Relaxed crystal structures

Pb2(SO4)F2 (C2/c), relaxed in PBE:
{"group": "C2/c", "cell": {"a": 14.551, "b": 4.502, "c": 8.775, "beta": 108.08}, "sites": [["Pb", "8f", 0.1545, -0.0086, 0.0749], ["S", "4e", 0, 0.5497, 0.25], ["O", "8f", -0.0031, 0.2535, 0.6091], ["O", "8f", 0.0896, 0.3661, 0.2911], ["F", "8f", 0.2472, 0.4727, 0.1222]]}

Lu2O2(SO4) (C2/c), relaxed in PBE:
{"group": "C2/c", "cell": {"a": 13.252, "b": 4.15, "c": 8.008, "beta": 108.37}, "sites": [["Lu", "8f", 0.1737, -0.0099, 0.085], ["S", "4e", 0, 0.5592, 0.25], ["O", "8f", 0.0004, 0.2266, 0.5988], ["O", "8f", 0.0968, 0.3575, 0.301], ["O", "8f", 0.2455, 0.4789, 0.1235]]}

Lu2O2S (P-3m1), relaxed in PBE:
{"group": "P-3m1", "cell": {"a": 3.725, "c": 6.52}, "sites": [["Lu", "2d", "1/3", "2/3", 0.2825], ["O", "2d", "1/3", "2/3", 0.6298], ["S", "1a", 0, 0, 0]]}

Lu2HfO4S (R-3m), relaxed in PBE:
{"group": "R-3m", "cell": {"a": 3.692, "c": 28.199}, "sites": [["Lu", "6c", 0, 0, 0.2679], ["Hf", "3b", 0, 0, 0.5], ["O", "6c", 0, 0, 0.4206], ["O", "6c", 0, 0, 0.1902], ["S", "3a", 0, 0, 0]]}

Lu4O4SeS (P2/m), relaxed in PBE:
{"group": "P2/m", "cell": {"a": 6.494, "b": 3.746, "c": 6.627, "beta": 89.94}, "sites": [["Lu", "2m", 0.3311, 0, 0.29], ["Lu", "2n", 0.8361, 0.5, 0.2842], ["O", "2m", 0.3322, 0, 0.6286], ["O", "2n", 0.8344, 0.5, 0.6272], ["S", "1a", 0, 0, 0], ["Se", "1e", 0.5, 0.5, 0]]}

Lu4O5S (P-3m1), relaxed in PBE:
{"group": "P-3m1", "cell": {"a": 3.662, "c": 12.313}, "sites": [["Lu", "2d", "1/3", "2/3", 0.1511], ["Lu", "2d", "1/3", "2/3", 0.6163], ["O", "2d", "1/3", "2/3", 0.3368], ["O", "2d", "1/3", "2/3", 0.8012], ["O", "1b", 0, 0, 0.5], ["S", "1a", 0, 0, 0]]}

Lu4O5S (P2/m), relaxed in PBE:
{"group": "P2/m", "cell": {"a": 6.528, "b": 3.647, "c": 12.919, "beta": 100.92}, "sites": [["Lu", "2m", 0.6745, 0, 0.1264], ["Lu", "2n", 0.2151, 0.5, 0.132], ["Lu", "2m", 0.1028, 0, 0.3491], ["Lu", "2n", 0.6155, 0.5, 0.3588], ["O", "2m", 0.3051, 0, 0.0403], ["O", "2m", 0.0196, 0, 0.1689], ["O", "2n", 0.5541, 0.5, 0.1761], ["O", "2m", 0.7609, 0, 0.3136], ["O", "2n", 0.2647, 0.5, 0.3056], ["S", "1g", 0.5, 0, 0.5], ["S", "1f", 0, 0.5, 0.5]]}
